Relaxed crystal structures

TiCuZn2 (Fm-3m), relaxed in r2SCAN:
{"group": "Fm-3m", "cell": {"a": 6.021}, "sites": [["Ti", "4a", 0, 0, 0], ["Cu", "4b", 0.5, 0.5, 0.5], ["Zn", "8c", 0.25, 0.25, 0.25]]}

TiNbZn6 (Fm-3m), relaxed in r2SCAN:
{"group": "Fm-3m", "cell": {"a": 7.791}, "sites": [["Ti", "4a", 0, 0, 0], ["Nb", "4b", 0.5, 0.5, 0.5], ["Zn", "24d", 0, 0.25, 0.25]]}

La2MgZn (Fm-3m), relaxed in r2SCAN:
{"group": "Fm-3m", "cell": {"a": 7.717}, "sites": [["Mg", "4a", 0, 0, 0], ["Zn", "4b", 0.5, 0.5, 0.5], ["La", "8c", 0.25, 0.25, 0.25]]}

CaLaZn2 (Fm-3m), relaxed in r2SCAN:
{"group": "Fm-3m", "cell": {"a": 7.41}, "sites": [["La", "4a", 0, 0, 0], ["Ca", "4b", 0.5, 0.5, 0.5], ["Zn", "8c", 0.25, 0.25, 0.25]]}

SrLaZn2 (Fm-3m), relaxed in r2SCAN:
{"group": "Fm-3m", "cell": {"a": 7.611}, "sites": [["La", "4a", 0, 0, 0], ["Sr", "4b", 0.5, 0.5, 0.5], ["Zn", "8c", 0.25, 0.25, 0.25]]}
